Relaxed structures from a DFT study of AlCl3 adsorbed on Al/Ir-terminated IrAl(110)

They can include metastable forms and reference structures, such as a clean host or a free molecule. Learned potentials proposed many of the starting structures, and made any amorphous part.

A slab (Al33Cl3Ir32), relaxed in rev-vdW-DF2 with the first 32 atoms held:
68
Lattice="10.4141 0 0 -3.4714 9.8185 0 0 0 22.5" pbc="T T F"
Ir 0.868 1.227 6
Al 3.471 1.227 6
Ir 6.075 1.227 6
Al 8.678 1.227 6
Al 0 3.682 6
Ir 2.603 3.682 6
Al 5.207 3.682 6
Ir 7.81 3.682 6
Ir -0.868 6.136 6
Al 1.736 6.136 6
Ir 4.339 6.136 6
Al 6.943 6.136 6
Al -1.736 8.591 6
Ir 0.868 8.591 6
Al 3.471 8.591 6
Ir 6.075 8.591 6
Al 0 0 8.126
Ir 2.603 0 8.126
Al 5.207 0 8.126
Ir 7.81 0 8.126
Ir -0.868 2.455 8.126
Al 1.736 2.455 8.126
Ir 4.339 2.455 8.126
Al 6.943 2.455 8.126
Al -1.736 4.909 8.126
Ir 0.868 4.909 8.126
Al 3.471 4.909 8.126
Ir 6.075 4.909 8.126
Ir -2.603 7.364 8.126
Al 0 7.364 8.126
Ir 2.603 7.364 8.126
Al 5.207 7.364 8.126
Ir 0.857 1.224 10.193
Ir 6.041 1.244 10.202
Ir 2.602 3.678 10.209
Ir 7.783 3.706 10.226
Ir -0.842 6.115 10.222
Ir 4.366 6.132 10.207
Ir 0.863 8.592 10.197
Al 3.477 8.618 10.25
Ir 6.079 8.59 10.191
Al 3.454 1.206 10.269
Al 8.663 1.228 10.268
Al -0.005 3.676 10.293
Al 5.212 3.689 10.289
Al 1.741 6.146 10.272
Al 6.955 6.146 10.307
Al -1.735 8.585 10.264
Ir 2.633 7.429 12.242
Ir 7.804 0.004 12.278
Ir 9.523 2.432 12.279
Ir 4.317 2.468 12.332
Ir 0.834 4.971 12.328
Ir -2.585 7.403 12.286
Ir -0.892 9.793 12.28
Al 1.71 2.409 12.422
Ir 6.076 4.897 12.383
Al 3.445 4.955 12.356
Al 6.922 2.399 12.504
Al -1.736 4.92 12.501
Al 0.014 7.404 12.53
Al 5.236 7.417 12.492
Al 5.198 0.041 12.559
Al 6.918 9.816 12.574
Al 4.112 3.166 14.632
Cl 2.091 4.65 14.621
Cl 5.674 4.822 14.916
Cl 3.88 2.166 16.474

A slab (Al33Cl3Ir32), relaxed in rev-vdW-DF2 with the first 32 atoms held:
68
Lattice="10.4141 0 0 -3.4714 9.8185 0 0 0 22.5" pbc="T T F"
Ir 0.868 1.227 6
Al 3.471 1.227 6
Ir 6.075 1.227 6
Al 8.678 1.227 6
Al 0 3.682 6
Ir 2.603 3.682 6
Al 5.207 3.682 6
Ir 7.81 3.682 6
Ir -0.868 6.136 6
Al 1.736 6.136 6
Ir 4.339 6.136 6
Al 6.943 6.136 6
Al -1.736 8.591 6
Ir 0.868 8.591 6
Al 3.471 8.591 6
Ir 6.075 8.591 6
Al 0 0 8.126
Ir 2.603 0 8.126
Al 5.207 0 8.126
Ir 7.81 0 8.126
Ir -0.868 2.455 8.126
Al 1.736 2.455 8.126
Ir 4.339 2.455 8.126
Al 6.943 2.455 8.126
Al -1.736 4.909 8.126
Ir 0.868 4.909 8.126
Al 3.471 4.909 8.126
Ir 6.075 4.909 8.126
Ir -2.603 7.364 8.126
Al 0 7.364 8.126
Ir 2.603 7.364 8.126
Al 5.207 7.364 8.126
Ir 0.865 1.231 10.195
Ir 6.09 1.219 10.209
Ir 2.594 3.685 10.188
Ir 7.811 3.686 10.2
Ir -0.867 6.132 10.196
Ir 4.318 6.152 10.215
Ir 0.89 8.574 10.222
Ir 6.058 8.61 10.194
Al 3.479 1.217 10.276
Al 8.686 1.244 10.272
Al -0.006 3.679 10.261
Al 5.211 3.682 10.251
Al 1.726 6.133 10.296
Al 6.942 6.141 10.273
Al -1.739 8.588 10.255
Al 3.457 8.593 10.302
Ir -0.864 2.471 12.278
Ir 4.34 2.483 12.25
Ir 0.835 4.875 12.276
Ir 6.045 4.912 12.266
Ir -2.596 7.381 12.268
Ir -0.901 9.801 12.262
Ir 4.319 9.81 12.346
Al 3.444 4.898 12.449
Ir 2.541 7.407 12.361
Al 5.257 7.381 12.449
Al 1.736 2.434 12.511
Al 6.943 2.45 12.507
Al 8.643 4.921 12.532
Al -0.028 7.353 12.512
Al 6.905 9.817 12.553
Al 5.146 0.074 12.73
Al 3.873 9.358 14.705
Cl 3.201 7.143 14.805
Cl 5.269 0.337 15.175
Cl 5.176 9.699 16.338

A slab (Al33Cl3Ir32), relaxed in rev-vdW-DF2 with the first 32 atoms held:
68
Lattice="10.4141 0 0 -3.4714 9.8185 0 0 0 22.5" pbc="T T F"
Ir 0.868 1.227 6
Al 3.471 1.227 6
Ir 6.075 1.227 6
Al 8.678 1.227 6
Al 0 3.682 6
Ir 2.603 3.682 6
Al 5.207 3.682 6
Ir 7.81 3.682 6
Ir -0.868 6.136 6
Al 1.736 6.136 6
Ir 4.339 6.136 6
Al 6.943 6.136 6
Al -1.736 8.591 6
Ir 0.868 8.591 6
Al 3.471 8.591 6
Ir 6.075 8.591 6
Al 0 0 8.126
Ir 2.603 0 8.126
Al 5.207 0 8.126
Ir 7.81 0 8.126
Ir -0.868 2.455 8.126
Al 1.736 2.455 8.126
Ir 4.339 2.455 8.126
Al 6.943 2.455 8.126
Al -1.736 4.909 8.126
Ir 0.868 4.909 8.126
Al 3.471 4.909 8.126
Ir 6.075 4.909 8.126
Ir -2.603 7.364 8.126
Al 0 7.364 8.126
Ir 2.603 7.364 8.126
Al 5.207 7.364 8.126
Ir 0.891 1.212 10.222
Ir 6.069 1.235 10.188
Ir 2.608 3.683 10.196
Ir 7.807 3.683 10.195
Ir -0.891 6.146 10.194
Ir 4.335 6.134 10.2
Ir 0.846 8.606 10.215
Ir 6.088 8.58 10.208
Al 3.471 1.238 10.296
Al 8.691 1.223 10.276
Al 0.002 3.686 10.256
Al 5.208 3.688 10.261
Al 1.731 6.136 10.273
Al 6.929 6.123 10.272
Al -1.742 8.604 10.302
Al 3.472 8.587 10.251
Ir -0.862 2.49 12.262
Ir 4.361 2.497 12.276
Ir 0.854 4.896 12.268
Ir 6.06 4.9 12.278
Ir -2.603 7.384 12.345
Ir 2.59 7.391 12.266
Ir 4.313 9.807 12.25
Ir 2.541 0.044 12.361
Al 5.208 0.029 12.449
Al 0 7.31 12.449
Al 1.737 2.484 12.512
Al 6.962 2.461 12.511
Al 3.449 4.939 12.531
Al 5.21 7.364 12.506
Al -1.746 4.944 12.553
Al 10.324 0.032 12.733
Al -2.323 7.951 14.705
Cl -0.46 9.326 14.805
Cl 6.646 9.641 15.175
Cl -2.207 6.607 16.335

A slab (Al33Cl3Ir32), relaxed in rev-vdW-DF2 with the first 32 atoms held:
68
Lattice="10.4141 0 0 -3.4714 9.8185 0 0 0 22.5" pbc="T T F"
Ir 0.868 1.227 6
Al 3.471 1.227 6
Ir 6.075 1.227 6
Al 8.678 1.227 6
Al 0 3.682 6
Ir 2.603 3.682 6
Al 5.207 3.682 6
Ir 7.81 3.682 6
Ir -0.868 6.136 6
Al 1.736 6.136 6
Ir 4.339 6.136 6
Al 6.943 6.136 6
Al -1.736 8.591 6
Ir 0.868 8.591 6
Al 3.471 8.591 6
Ir 6.075 8.591 6
Al 0 0 8.126
Ir 2.603 0 8.126
Al 5.207 0 8.126
Ir 7.81 0 8.126
Ir -0.868 2.455 8.126
Al 1.736 2.455 8.126
Ir 4.339 2.455 8.126
Al 6.943 2.455 8.126
Al -1.736 4.909 8.126
Ir 0.868 4.909 8.126
Al 3.471 4.909 8.126
Ir 6.075 4.909 8.126
Ir -2.603 7.364 8.126
Al 0 7.364 8.126
Ir 2.603 7.364 8.126
Al 5.207 7.364 8.126
Ir 0.868 1.231 10.196
Ir 6.096 1.212 10.215
Ir 2.603 3.678 10.2
Ir 7.82 3.679 10.188
Ir -0.865 6.133 10.195
Ir 4.324 6.145 10.208
Ir 0.885 8.572 10.194
Ir 6.053 8.608 10.221
Al 3.472 1.222 10.273
Al 8.688 1.23 10.297
Al 0.005 3.684 10.261
Al 5.203 3.681 10.251
Al 1.728 6.119 10.272
Al 6.934 6.147 10.276
Al -1.732 8.594 10.256
Al 3.485 8.589 10.302
Ir -0.835 2.489 12.277
Ir 4.37 2.452 12.266
Ir 0.863 4.892 12.278
Ir 6.074 4.88 12.25
Ir -2.572 7.381 12.263
Ir 2.622 7.371 12.345
Ir -0.875 9.801 12.268
Al 6.97 2.466 12.449
Al 1.685 9.8 12.449
Ir 4.403 9.774 12.361
Al 0.028 0.01 12.513
Al 1.771 2.442 12.532
Al -1.736 4.929 12.511
Al 3.471 4.912 12.505
Al 0.037 7.365 12.554
Al 5.267 7.288 12.732
Al 3.063 7.825 14.705
Cl 7.211 0.223 14.803
Cl 5.134 7.023 15.178
Cl 1.75 7.495 16.332

A slab (Al33Cl3Ir32), relaxed in rev-vdW-DF2 with the first 32 atoms held:
68
Lattice="10.4141 0 0 -3.4714 9.8185 0 0 0 22.5" pbc="T T F"
Ir 0.868 1.227 6
Al 3.471 1.227 6
Ir 6.075 1.227 6
Al 8.678 1.227 6
Al 0 3.682 6
Ir 2.603 3.682 6
Al 5.207 3.682 6
Ir 7.81 3.682 6
Ir -0.868 6.136 6
Al 1.736 6.136 6
Ir 4.339 6.136 6
Al 6.943 6.136 6
Al -1.736 8.591 6
Ir 0.868 8.591 6
Al 3.471 8.591 6
Ir 6.075 8.591 6
Al 0 0 8.126
Ir 2.603 0 8.126
Al 5.207 0 8.126
Ir 7.81 0 8.126
Ir -0.868 2.455 8.126
Al 1.736 2.455 8.126
Ir 4.339 2.455 8.126
Al 6.943 2.455 8.126
Al -1.736 4.909 8.126
Ir 0.868 4.909 8.126
Al 3.471 4.909 8.126
Ir 6.075 4.909 8.126
Ir -2.603 7.364 8.126
Al 0 7.364 8.126
Ir 2.603 7.364 8.126
Al 5.207 7.364 8.126
Ir 0.868 1.229 10.193
Ir 6.071 1.231 10.198
Ir 2.612 3.678 10.195
Ir 7.785 3.693 10.223
Ir -0.876 6.147 10.191
Ir 4.356 6.12 10.218
Ir 0.87 8.591 10.199
Ir 6.094 8.583 10.188
Al 3.469 1.225 10.267
Al 8.686 1.218 10.27
Al -0.002 3.679 10.277
Al 5.204 3.676 10.312
Al 1.731 6.133 10.261
Al 6.938 6.124 10.278
Al -1.725 8.62 10.265
Al 3.473 8.593 10.271
Ir 2.598 0.014 12.279
Ir 7.829 0.004 12.267
Ir 4.318 2.414 12.29
Ir 9.557 2.41 12.279
Ir 0.886 4.906 12.268
Ir 2.604 7.336 12.267
Ir -2.584 7.366 12.291
Ir 6.14 4.902 12.375
Al 5.206 7.412 12.415
Al 1.711 2.436 12.537
Al 6.937 2.43 12.504
Al -1.664 4.904 12.487
Al 3.466 4.876 12.469
Al -0.003 7.35 12.535
Al 1.744 9.786 12.521
Al 6.931 9.768 12.865
Al 7.55 7.225 14.694
Cl 5.904 5.59 14.863
Cl 6.728 9.233 15.339
Cl -1.36 6.623 16.072
